Relaxed structures: amorphous SiO2/HfO2 with an oxide layer of 50% Nb and 50% Pa

Each slab has the added oxide between SiO2 below and HfO2 above. Learned potentials melted, quenched and relaxed it. DFT then relaxed only its middle, for up to 12 steps.

A slab (Hf24Nb4O116Pa4Si24), relaxed in r2SCAN:
172
Lattice="10.5 0 0 0 10.5 0 0 0 30" pbc="T T F"
O 7.251 0.693 5.421
O 4.544 0.043 5.505
O 0.292 7.362 5.452
O 9.718 9.804 5.537
O 3.735 7.748 5.646
O 1.915 9.595 5.577
O 5.562 2.706 5.895
O 0.119 4.393 5.87
Si 0.486 8.895 6.021
Si 3.477 9.357 6.027
Si 5.759 1.071 6.058
Si 8.717 0.44 6.153
O 9.642 1.796 6.152
O 4.323 5.068 6.152
Si 0.344 5.976 6.348
Si 3.5 6.407 6.608
Si 5.507 4.121 6.767
O 1.92 6.02 6.826
Si 10.071 3.192 6.864
O 6.832 5.11 6.898
O 9.479 6.137 7.278
O 8.721 3.647 7.629
O 8.28 10.356 7.625
O 5.866 0.78 7.654
O 0.529 8.757 7.656
O 3.595 9.379 7.655
Si 8.234 5.179 7.766
O 4.152 6.838 8.035
O 6.113 8.684 8.041
O 0.654 3.058 8.08
O 5.189 3.599 8.275
Si 6.819 10.139 8.308
Si 4.563 8.34 8.459
O 0.574 0.648 8.652
Si 0.458 9.596 9.028
Si 1.239 2.059 9.183
O 2.88 2.271 9.277
O 7.92 5.698 9.266
Si 4.367 2.994 9.544
O 6.886 10.393 9.887
O 9.647 9.25 9.988
O 4.416 8.394 10.094
O 1.454 8.79 10.06
O 5.415 2.005 10.274
O 10.196 6.69 10.371
O 0.456 2.262 10.58
O 4.129 4.233 10.561
Si 8.868 5.78 10.592
Si 6.727 1.215 10.806
O 8.145 2.004 10.769
O 9.4 4.296 10.839
Si 0.097 8.182 10.822
Si 9.529 2.749 11.209
Si 4.265 7.901 11.634
O 4.871 6.402 11.891
O 8.079 6.376 11.866
Si 4.641 4.759 11.995
O 2.765 7.766 12.188
O 6.345 0.742 12.3
O 0.224 8.299 12.419
O 6.115 4.364 12.515
O 5.114 8.905 12.619
O 9.761 2.596 12.784
O 3.531 4.227 13.059
Si 1.651 8.368 13.206
Si 5.477 10.331 13.297
O 2.045 9.925 13.401
Pa 7.032 5.974 13.683
O 4.186 0.666 13.836
O 2.159 2.122 14.249
Si 2.599 3.735 14.267
O 1.161 4.482 14.265
Si 2.656 0.53 14.406
O 1.565 7.488 14.555
O 7.513 7.903 14.636
O 7.984 1.975 14.722
O 6.329 10.312 14.685
O 0.134 0.476 14.846
Pa 10.116 2.441 14.813
O 5.234 6.186 14.821
O 8.304 4.914 14.93
O 5.631 3.631 15.2
Nb 6.356 1.893 15.631
O 3.126 4.161 15.755
O 2.378 0.03 15.94
Nb 7.563 9.251 15.953
Pa 1.407 5.994 16.112
O 9.383 9.34 16.252
O 10.333 3.912 16.378
Nb 5.03 5.102 16.366
O 4.497 1.699 16.521
O 9.975 6.445 16.836
Nb 0.586 10.228 16.76
O 6.978 0.565 16.954
O 7.188 3.045 17.024
Hf 8.59 4.709 16.977
O 3.586 6.27 16.98
O 10.389 1.414 17.065
O 6.663 5.7 17.157
O 1.631 7.758 17.354
O 6.935 8.327 17.37
O 4.742 4.005 18.149
Pa 3.448 2.224 18.212
O 0.143 9.368 18.494
O 1.795 0.645 18.566
O 1.506 3.141 18.631
O 1.5 5.663 18.632
Hf 7.132 1.915 18.704
O 8.956 3.243 18.673
O 8.656 5.764 18.765
Hf 10.481 7.211 18.824
Hf 3.132 7.085 18.89
O 8.686 0.718 18.965
O 5.21 1.162 18.997
Hf 7.012 7.083 19.015
Hf 10.467 1.859 19.143
O 5.089 6.465 19.182
O 3.681 8.979 19.355
O 8.848 7.997 19.737
O 6.574 8.797 20.034
O 6.779 3.432 20.062
O 1.498 7.865 20.054
O 3.472 3.329 20.232
Hf 5.084 4.652 20.197
Hf 1.746 9.817 20.163
Hf 1.609 4.428 20.288
Hf 5.08 10.137 20.307
Hf 8.697 4.464 20.353
Hf 8.467 9.824 20.354
O 10.462 0.376 20.731
O 10.428 3.2 20.689
O 3.241 5.835 20.697
O 10.372 5.787 20.706
O 3.294 0.522 20.84
O 6.914 0.655 20.817
O 6.975 5.84 20.776
O 1.626 4.633 22.426
O 5.125 4.631 22.424
O 8.623 4.633 22.427
O 1.627 9.884 22.423
O 5.124 9.88 22.424
O 8.623 9.883 22.421
O 1.626 1.91 22.619
O 5.125 1.907 22.619
O 8.624 1.909 22.618
O 1.624 7.158 22.617
O 5.125 7.155 22.618
O 8.624 7.158 22.618
Hf 3.374 0.793 22.91
Hf 6.874 0.793 22.909
Hf 10.374 0.795 22.905
Hf 3.373 6.042 22.907
Hf 6.873 6.042 22.909
Hf 10.373 6.044 22.91
Hf 1.626 3.378 24.009
Hf 5.125 3.377 24.007
Hf 8.625 3.378 24.009
Hf 1.625 8.629 24.006
Hf 5.125 8.626 24.008
Hf 8.625 8.629 24.005
O 3.375 2.228 24.436
O 6.875 2.228 24.435
O 10.374 2.23 24.433
O 3.375 4.669 24.38
O 6.872 4.669 24.381
O 10.374 4.672 24.382
O 3.373 7.478 24.432
O 6.875 7.478 24.434
O 10.374 7.481 24.433
O 3.374 9.919 24.381
O 6.875 9.919 24.38
O 10.374 9.921 24.375

A slab (Hf24Nb4O116Pa4Si24), relaxed in r2SCAN:
172
Lattice="10.5 0 0 0 10.5 0 0 0 30" pbc="T T F"
O 6.674 5.241 5.335
O 9.338 4.465 5.475
O 5.724 2.921 5.579
O 8.583 6.984 5.564
O 5.652 0.36 5.708
O 3.814 4.537 5.79
O 0.122 8.522 5.806
O 7.84 9.416 5.803
O 0.932 2.723 5.851
O 1.144 0.239 6.049
Si 5.435 4.437 6.033
Si 8.158 5.497 5.964
O 5.369 8.294 5.955
O 3.397 1.702 6.142
O 3.029 6.829 6.171
Si 9.041 8.372 6.22
Si 5.002 1.686 6.325
Si 0.051 3.935 6.429
Si 6.322 9.556 6.369
Si 1.845 1.586 6.552
O 1.177 5.092 6.651
O 2.973 9.179 6.696
Si 1.333 9.261 6.653
Si 2.759 5.348 6.752
Si 4.019 7.942 6.787
O 5.596 4.886 7.596
O 8.157 5.403 7.592
O 9.838 3.473 7.824
O 8.956 8.503 7.842
O 5.412 1.902 7.87
O 6.14 9.698 7.986
O 1.737 1.59 8.171
O 4.577 7.365 8.223
O 0.969 8.95 8.21
O 3.217 5.222 8.335
Si 8.679 4.283 8.642
Si 4.744 5.787 8.649
O 9.903 0.354 8.904
Si 9.995 9.21 8.855
O 7.448 3.324 9.1
Si 6.139 2.356 9.229
Si 0.704 1.274 9.386
Si 6.47 9.898 9.575
O 7.999 9.552 9.939
O 6.402 0.959 9.975
O 9.277 4.769 10.06
O 5.077 3.122 10.161
O 5.174 5.699 10.182
O 0.3 2.637 10.252
O 10.077 8.407 10.29
O 1.364 0.443 10.611
O 5.649 8.966 10.65
Si 10.125 3.872 11.122
Si 4.902 4.397 11.11
Si 8.838 8.925 11.195
O 3.408 4.306 11.709
O 0.597 4.956 11.839
O 7.795 7.888 11.884
Si 6.262 8.473 12.096
O 9.367 10.069 12.204
O 9.435 3.009 12.319
O 5.916 4.459 12.357
Pa 0.496 0.912 12.497
O 1.986 2.378 12.974
O 5.373 7.471 12.97
O 6.54 9.847 12.979
Si 2.909 3.68 13.116
O 1.599 9.75 13.229
Si 0.742 5.525 13.371
O 0.866 7.138 13.388
Si 5.717 3.964 13.89
O 2.151 4.87 13.924
O 4.243 3.205 13.968
Si 1.597 8.404 14.111
O 7.044 3.15 14.237
O 10.004 4.984 14.251
O 10.009 1.542 14.36
Hf 8.999 3.3 14.431
O 3.067 7.967 14.6
Nb 6.555 10.223 14.827
O 5.517 5.247 14.878
Hf 4.818 7.207 14.887
O 5.082 0.769 15.066
O 0.72 8.822 15.437
O 8.043 0.371 15.629
O 6.059 8.584 15.55
O 1.442 1.317 16.12
Hf 9.977 1.129 16.414
Pa 3.507 1.559 16.353
O 9.098 2.915 16.451
O 5.503 3.127 16.544
O 7.02 6.073 16.829
O 4.281 6.329 16.818
O 9.478 6.946 16.803
Nb 5.594 4.837 17.063
Nb 0.323 8.138 17.138
O 1.595 6.705 17.163
O 3.444 10.225 17.177
O 3.01 3.259 17.411
O 9.706 9.865 17.386
Pa 8.247 6.49 18.535
O 6.951 4.447 18.638
Pa 3.036 6.612 18.692
O 7.165 8.438 18.714
O 1.699 8.639 18.694
O 7.273 1.226 18.843
O 9.803 1.475 18.755
O 4.5 4.759 18.83
O 4.428 1.461 18.92
O 9.565 4.731 18.926
O 1.988 1.401 18.977
O 9.719 8.122 19.008
O 4.339 8.368 18.987
O 1.936 4.716 19.073
Hf 8.414 10.034 19.097
Hf 8.387 2.977 19.153
Hf 3.155 10.134 19.191
Nb 2.99 3.055 19.331
O 6.89 6.48 20.331
Hf 0.509 1.315 20.435
Hf 5.844 1.253 20.398
Hf 5.787 8.283 20.39
Hf 5.76 4.775 20.459
Hf 0.416 4.897 20.459
O 1.652 6.677 20.471
Hf 0.532 8.342 20.512
O 6.914 10.007 20.648
O 6.913 3.017 20.665
O 1.656 10.091 20.71
O 1.61 3.055 20.761
O 4.412 6.5 20.838
O 9.597 10.113 20.782
O 9.578 3.017 20.86
O 4.306 3.141 20.851
O 9.659 6.526 20.938
O 4.408 10.111 20.857
O 0.257 1.309 22.545
O 5.505 1.3 22.541
O 0.25 4.818 22.542
O 5.499 4.804 22.536
O 5.506 8.299 22.544
O 0.258 8.323 22.553
O 2.975 1.307 22.737
O 8.226 1.308 22.741
O 2.97 4.807 22.729
O 8.222 4.813 22.735
O 2.976 8.31 22.74
O 8.228 8.312 22.748
Hf 4.086 3.058 23.018
Hf 9.335 3.062 23.022
Hf 4.09 6.556 23.019
Hf 9.34 6.562 23.032
Hf 4.091 10.057 23.024
Hf 9.344 10.062 23.036
Hf 1.502 1.311 24.13
Hf 6.752 1.305 24.129
Hf 1.502 4.81 24.125
Hf 6.748 4.806 24.124
Hf 1.508 8.312 24.135
Hf 6.753 8.305 24.132
O 0.202 3.069 24.496
O 2.646 3.061 24.547
O 5.451 3.057 24.494
O 7.893 3.058 24.547
O 5.455 6.55 24.497
O 0.209 6.566 24.505
O 2.652 6.556 24.547
O 0.208 10.07 24.516
O 5.456 10.053 24.502
O 7.898 6.555 24.556
O 2.651 10.062 24.553
O 7.898 10.058 24.558

A slab (Hf24Nb4O116Pa4Si24), relaxed in r2SCAN:
172
Lattice="10.5 0 0 0 10.5 0 0 0 30" pbc="T T F"
O 9.456 5.36 5.415
O 6.75 5.894 5.436
O 4.896 7.964 5.411
O 4.37 0.25 5.711
O 0.571 7.324 5.711
O 1.628 4.806 5.797
O 2.514 9.02 5.812
O 4.18 5.397 5.869
Si 5.356 6.507 6.03
Si 4.083 9.208 6.135
O 6.089 2.103 6.178
O 3.513 2.834 6.156
Si 8.049 5.33 6.242
Si 0.357 5.767 6.15
O 0.042 10.028 6.165
Si 1.043 8.726 6.372
Si 4.574 1.642 6.529
Si 3.06 4.377 6.47
O 7.927 3.803 6.75
O 8.487 1.21 6.947
Si 7.349 2.369 7.158
Si 9.803 0.37 7.369
O 8.207 6.273 7.562
O 5.62 6.753 7.612
O 4.476 9.098 7.716
O 0.142 5.611 7.771
O 1.114 8.47 7.964
O 4.504 1.344 8.134
O 0.369 1.413 8.074
O 2.906 4.525 8.093
Si 4.758 7.742 8.55
O 9.441 9.755 8.498
O 6.78 2.412 8.694
Si 9.351 6.058 8.676
O 3.315 7.041 8.716
Si 0.017 8.71 9.122
Si 3.217 5.547 9.3
Si 5.428 1.714 9.372
O 9.582 7.45 9.401
Si 0.28 1.952 9.604
O 0.977 3.377 9.709
O 9.578 5.065 9.957
O 4.702 5.299 10.015
O 5.441 8.073 9.967
O 9.22 2.046 10.119
O 1.906 5.656 10.223
O 4.78 2.852 10.297
O 5.49 0.482 10.426
O 1.279 1.062 10.501
Si 0.608 4.719 10.492
O 0.451 9.155 10.598
Si 5.575 4.157 10.817
O 7.196 3.822 10.852
Si 8.249 2.611 11.329
Si 1.089 10.328 11.517
Si 5.558 8.001 11.575
O 7.32 1.399 11.924
Si 6.074 0.386 11.952
O 2.492 9.725 12.02
O 0.629 4.645 12.1
O 6.467 6.769 12.071
O 6.355 9.316 12.13
O 5.24 4.308 12.376
O 4.153 7.824 12.366
O 9.242 2.945 12.549
O 0.263 0.44 12.773
O 1.562 7.302 12.786
Si 2.752 8.418 12.96
O 9.028 6.317 13.063
O 5.16 0.782 13.311
O 2.48 2.682 13.447
Nb 0.255 6.048 13.449
Pa 0.375 2.336 13.821
Pa 4.423 3.28 13.997
Pa 6.883 6.124 14.049
O 7.355 4.26 14.498
O 2.826 8.9 14.482
O 0.5 4.471 14.637
O 4.797 5.262 14.608
Si 5.318 0.562 15.016
O 0.156 7.042 15.136
O 6.124 1.946 15.329
O 9.27 2.013 15.29
O 8.213 7.167 15.477
O 5.934 9.659 15.458
O 1.025 0.943 15.608
O 3.843 0.791 15.73
O 3.77 3.418 15.891
O 8.834 9.563 15.927
Si 9.678 8.096 16.013
O 5.81 6.834 16.207
Hf 7.688 3.031 16.314
O 2.498 5.917 16.349
Hf 2.426 9.704 16.262
O 0.538 9.097 16.489
Nb 9.863 0.531 16.611
Hf 4.399 5.404 16.727
O 9.008 4.562 16.776
Pa 0.644 5.162 16.845
O 6.405 4.412 17.071
O 3.778 8.536 17.154
O 1.262 3.16 17.306
Hf 7.572 6.215 17.315
Nb 5.612 8.955 17.302
Hf 3.049 2.236 17.431
O 9.606 7.252 17.43
O 8.293 1.532 17.625
O 5.779 0.089 18.11
O 2.44 0.417 18.1
O 3.494 4.14 18.129
O 6.896 7.959 18.156
O 10.367 0.42 18.39
O 0.922 5.848 18.822
O 4.953 5.827 18.86
O 4.494 2.152 18.991
O 8.399 5.961 19.096
Hf 9.973 7.573 19.458
O 4.751 8.915 19.721
O 8.738 9.128 19.688
Hf 8.544 0.516 19.754
Nb 4.509 3.964 19.763
O 1.066 8.699 19.778
Hf 1.333 0.071 20.042
Hf 4.934 0.352 20.072
O 6.379 3.747 20.214
O 9.906 3.789 20.336
Hf 4.871 7.108 20.419
Hf 1.107 4.774 20.535
O 2.883 3.679 20.628
Hf 8.094 4.737 20.569
O 6.752 0.898 20.707
O 3.081 0.749 20.821
O 10.149 0.949 20.837
O 3.126 6.37 20.918
O 10.144 6.315 20.987
O 6.647 6.376 20.992
O 1.35 5.029 22.547
O 4.857 5.029 22.549
O 1.35 10.278 22.547
O 4.86 10.278 22.548
O 8.351 5.026 22.551
O 8.351 10.277 22.551
O 1.35 2.302 22.74
O 4.853 2.303 22.742
O 8.35 2.301 22.748
O 1.352 7.553 22.739
O 4.854 7.553 22.743
O 8.353 7.552 22.745
Hf 3.102 1.189 23.031
Hf 6.601 1.186 23.036
Hf 10.1 1.187 23.034
Hf 3.103 6.439 23.031
Hf 6.603 6.436 23.035
Hf 10.101 6.438 23.033
Hf 1.351 3.773 24.129
Hf 4.852 3.773 24.131
Hf 8.351 3.772 24.134
Hf 1.354 9.023 24.13
Hf 4.856 9.023 24.132
Hf 8.354 9.022 24.134
O 3.101 5.065 24.501
O 6.601 5.063 24.508
O 10.1 5.065 24.505
O 3.103 10.315 24.5
O 6.602 10.313 24.51
O 10.102 10.315 24.506
O 3.1 2.625 24.555
O 6.599 2.622 24.561
O 10.102 2.624 24.558
O 3.103 7.875 24.556
O 6.603 7.872 24.561
O 10.105 7.874 24.557

A slab (Hf24Nb4O116Pa4Si24), relaxed in r2SCAN:
172
Lattice="10.5 0 0 0 10.5 0 0 0 30" pbc="T T F"
O 3.771 7.743 5.309
O 9.585 5.311 5.413
O 9.465 2.635 5.536
O 9.933 0.17 5.587
O 1.26 6.575 5.586
O 5.697 9.625 5.59
O 1.648 9.165 5.687
O 7.476 1.032 5.95
Si 2.315 7.725 6.005
O 9.752 8.157 5.966
O 6.062 6.858 6.08
Si 5.131 8.196 6.096
Si 10.224 6.617 6.151
Si 9.016 1.282 6.303
O 4.958 1.707 6.286
Si 9.757 3.975 6.341
Si 0.182 9.459 6.303
Si 6.038 0.501 6.412
O 5.662 4.224 6.655
O 0.708 3.971 7.058
Si 4.71 3.021 7.224
O 3.136 3.356 7.252
Si 5.891 5.716 7.254
O 8.655 4.036 7.529
O 2.402 7.455 7.616
O 9.818 6.382 7.722
O 4.741 8.423 7.667
O 9.345 1.273 7.924
O 0.458 9.829 7.879
O 6.136 0.165 7.972
Si 1.774 3.389 8.123
O 4.539 5.926 8.146
O 7.151 5.95 8.243
Si 8.667 5.42 8.363
Si 3.788 7.325 8.422
O 1.317 1.88 8.554
Si 0.189 0.711 8.713
O 5.104 2.772 8.769
Si 5.927 1.325 9.169
O 1.94 4.139 9.589
O 7.269 1.985 9.8
O 8.883 5.333 9.927
O 3.496 7.652 9.957
O 0.249 0.282 10.272
O 5.235 0.495 10.373
Si 1.361 3.999 11.123
O 0.456 2.65 11.228
O 0.427 5.276 11.432
Si 4.061 7.922 11.419
Si 0.926 1.123 11.494
O 2.548 1.13 11.533
Si 9.319 5.328 11.464
O 5.642 7.448 11.616
Pa 7.17 2.51 11.847
O 5.044 2.56 11.928
O 8.706 1.083 12.018
O 3.906 9.387 12.017
Nb 4.342 0.802 12.097
O 8.55 4.074 12.109
O 8.871 6.628 12.312
O 2.313 3.902 12.445
O 3.478 6.886 12.565
O 0.47 0.478 12.955
O 9.111 9.1 12.999
Si 9.359 0.181 13.172
O 6.34 0.541 13.207
O 5.966 5.017 13.331
Nb 5.253 6.655 13.316
Nb 8.561 7.559 13.931
O 4.001 0.804 14.008
Si 1.812 3.801 14.003
O 7.13 2.685 14.088
O 0.244 4.244 14.198
O 6.695 7.666 14.215
O 8.641 0.556 14.588
Si 7.09 1.107 14.563
O 1.93 2.344 14.658
O 2.647 4.913 14.796
O 8.679 5.704 14.821
O 4.378 6.721 15.197
Pa 2.548 0.387 15.307
Si 9.739 4.585 15.397
Pa 6.736 4.449 15.514
O 9.53 7.976 15.47
O 4.983 3.42 15.593
Si 2.922 6.102 15.808
O 8.645 3.526 15.897
O 1.78 7.247 15.904
O 0.867 9.974 15.959
O 6.588 1.062 16.123
O 4.002 9.193 16.09
Nb 5.205 7.941 16.745
O 10.496 5.021 16.8
O 6.733 8.893 16.802
O 6.415 6.193 16.905
O 3.323 1.268 17.094
Pa 0.336 8.268 17.144
Hf 5.161 2.263 17.188
O 3.319 5.624 17.279
O 6.597 3.714 17.634
O 10.431 2.438 17.777
O 9.291 9.75 17.82
Si 10.373 4.001 18.113
Hf 7.277 10.39 18.072
O 5.419 0.547 18.428
O 4.657 7.849 18.548
O 1.352 9.661 18.574
Hf 7.095 5.505 18.793
Hf 10.339 0.718 18.932
O 4.344 2.789 18.948
O 8.437 7.029 18.877
O 1.482 7.2 18.881
O 8.983 4.273 18.97
O 8.338 1.335 19.071
O 1.165 4.408 19.09
Hf 3.517 0.814 19.244
O 1.673 1.53 19.327
Hf 3.056 5.854 19.255
O 5.083 5.437 19.445
O 6.914 9.375 19.785
Hf 8.282 2.849 20.446
Hf 1.41 8.517 20.427
O 3.503 9.687 20.393
O 10.114 9.694 20.434
O 7 4.411 20.529
Hf 8.577 8.192 20.474
Hf 5.108 8.377 20.468
Hf 1.671 3.072 20.569
Hf 5.069 3.644 20.612
O 3.13 4.485 20.765
O 10.234 2.173 20.864
O 3.27 7.211 20.886
O 3.387 1.927 21.041
O 6.559 2.002 21.009
O 6.74 7.199 21.019
O 10.338 7.235 21.031
O 1.496 3.122 22.627
O 5.001 3.121 22.621
O 8.5 3.122 22.624
O 1.5 8.373 22.637
O 5.002 8.373 22.637
O 8.504 8.376 22.639
O 1.5 0.595 22.825
O 5 0.594 22.824
O 8.5 0.594 22.832
O 1.502 5.847 22.825
O 5.002 5.847 22.82
O 8.501 5.849 22.826
Hf 3.25 1.711 23.108
Hf 6.75 1.709 23.109
Hf 10.249 1.712 23.113
Hf 3.252 6.964 23.118
Hf 6.751 6.964 23.117
Hf 10.252 6.965 23.119
Hf 1.5 4.375 24.211
Hf 5 4.374 24.206
Hf 8.499 4.374 24.209
Hf 1.5 9.629 24.22
Hf 5 9.628 24.221
Hf 8.5 9.626 24.224
O 3.25 0.278 24.642
O 6.747 0.275 24.645
O 10.251 0.277 24.646
O 3.251 3.082 24.577
O 6.749 3.08 24.578
O 10.247 3.082 24.584
O 3.252 5.522 24.639
O 6.748 5.521 24.639
O 10.25 5.522 24.639
O 3.25 8.335 24.591
O 6.752 8.332 24.593
O 10.253 8.334 24.595

A slab (Hf24Nb4O116Pa4Si24), relaxed in r2SCAN:
172
Lattice="10.5 0 0 0 10.5 0 0 0 30" pbc="T T F"
O 0.125 0.099 5.325
O 0.422 7.996 5.383
O 2.744 9.601 5.532
O 8.546 9.056 5.629
O 8.246 1.367 5.75
Si 1.164 9.407 5.791
O 7.656 3.997 5.934
O 8.871 6.288 5.892
Si 9.131 0.048 6.032
Si 9.46 7.758 6.113
O 4.395 0.877 6.482
O 6.388 6.367 6.469
O 4.925 8.612 6.547
Si 7.792 2.586 6.739
Si 7.702 5.45 6.668
Si 3.871 9.848 6.717
O 3.899 6.18 7.189
Si 5.206 7.167 7.23
O 3.931 3.467 7.293
O 6.352 2.299 7.393
O 1.158 9.436 7.402
Si 4.771 2.083 7.525
O 9.624 7.905 7.748
O 9.299 10.493 7.661
O 8.867 2.793 7.95
Si 3.706 4.853 8.125
Si 10.282 9.322 8.209
O 7.91 5.144 8.274
O 3.472 9.816 8.305
O 2.251 5.004 8.824
O 5.641 7.363 8.795
O 4.45 1.598 9.038
Si 8.786 3.986 9.061
O 10.243 4.656 9.342
O 4.715 5.001 9.395
Si 3.745 0.253 9.583
O 10.409 9.47 9.781
Si 1.215 4.59 9.973
Si 5.249 6.364 10.073
O 2.405 0.672 10.36
O 1.466 3.108 10.531
O 8.211 3.506 10.453
O 4.738 9.923 10.537
O 4.036 7.285 10.994
O 1.616 5.714 11.084
O 6.227 5.821 11.246
Si 10.482 8.754 11.217
Si 2.067 1.88 11.392
O 9.45 7.527 11.4
O 1.546 8.306 11.37
Si 2.402 6.978 11.721
Si 4.817 8.844 11.709
O 6.35 8.448 11.914
Si 8.633 3.404 12.034
O 3.423 2.338 12.14
O 8.948 1.832 12.256
O 9.912 9.799 12.344
O 1.005 1.351 12.461
O 9.834 4.388 12.487
O 7.217 3.806 12.712
Si 6.138 4.985 12.717
Si 10.049 0.852 12.932
O 3.88 9.129 12.926
Pa 8.032 7.655 13.042
O 4.66 4.442 13.06
O 2.466 6.638 13.258
Si 3.616 3.246 13.481
O 6.55 6.156 13.766
O 2.191 3.912 13.86
Pa 0.648 5.327 14.092
O 9.445 6.799 14.201
O 7.867 9.218 14.411
O 9.83 0.797 14.505
O 4.187 2.35 14.668
O 1.997 0.166 15.031
O 7.179 1.448 15.104
Pa 3.269 8.91 15.067
O 1.256 7.79 15.159
O 9.985 4.074 15.259
O 4.713 7.472 15.346
O 6.491 4.098 15.525
Nb 8.34 0.049 15.641
O 4.544 10.461 15.76
Nb 5.48 5.755 15.999
Si 4.285 1.529 16.077
Si 6.853 2.669 16.186
O 1.139 5.53 16.313
O 10.207 9.876 16.532
Nb 1.197 0.62 16.694
O 0.346 2.241 16.881
O 5.494 2.161 16.937
O 4.008 5.29 16.915
O 2.95 1.794 16.983
Pa 0.316 7.709 16.968
Nb 10.447 4.205 17.132
O 2.289 9.19 17.125
O 7.769 9.718 17.128
O 8.132 2.51 17.159
O 6.712 6.173 17.261
O 9.419 5.88 17.445
O 1.465 4.153 18.562
O 1.497 0.52 18.715
O 1.556 7.315 18.732
O 9.706 8.147 18.739
O 9.458 3.902 18.905
O 4.009 0.484 19.038
O 6.813 0.639 19.016
O 6.856 4.02 18.951
Hf 7.89 5.755 19.011
O 4.109 7.565 18.997
O 9.341 0.632 19.055
Hf 2.891 2.253 19.133
O 3.995 3.977 19.072
Hf 2.969 5.762 19.172
O 7.151 7.641 19.179
Hf 2.892 9.267 19.205
Hf 8.008 2.281 19.275
Hf 8.007 9.474 19.258
Hf 0.199 0.558 20.462
Hf 5.446 0.582 20.51
O 1.38 2.336 20.506
Hf 5.474 4.038 20.497
Hf 0.254 4.068 20.467
Hf 0.218 7.539 20.465
Hf 5.547 7.59 20.501
O 1.427 5.752 20.639
O 1.387 9.268 20.557
O 6.563 5.782 20.666
O 9.339 5.899 20.688
O 6.591 2.337 20.808
O 6.586 9.382 20.784
O 4.041 2.26 20.901
O 9.358 2.361 20.948
O 4.069 5.813 20.897
O 4.076 9.279 20.931
O 9.353 9.301 20.943
O 5.216 0.565 22.58
O 10.468 0.566 22.592
O 5.216 4.072 22.585
O 10.467 4.069 22.593
O 5.215 7.565 22.582
O 10.468 7.563 22.592
O 2.689 0.565 22.778
O 7.94 0.566 22.782
O 2.686 4.069 22.772
O 7.941 4.067 22.782
O 2.686 7.562 22.778
O 7.94 7.566 22.784
Hf 3.805 2.318 23.06
Hf 9.058 2.316 23.072
Hf 3.806 5.816 23.064
Hf 9.058 5.818 23.076
Hf 3.804 9.314 23.062
Hf 9.056 9.316 23.074
Hf 1.223 0.564 24.173
Hf 6.466 0.565 24.166
Hf 1.224 4.065 24.173
Hf 6.47 4.066 24.169
Hf 1.221 7.563 24.176
Hf 6.465 7.566 24.17
O 5.173 2.317 24.534
O 10.428 2.316 24.547
O 5.172 5.825 24.543
O 5.173 9.317 24.535
O 10.429 9.318 24.545
O 2.371 2.318 24.589
O 7.614 2.316 24.593
O 2.37 5.811 24.596
O 7.614 5.814 24.598
O 10.425 5.822 24.552
O 2.371 9.313 24.595
O 7.615 9.316 24.598
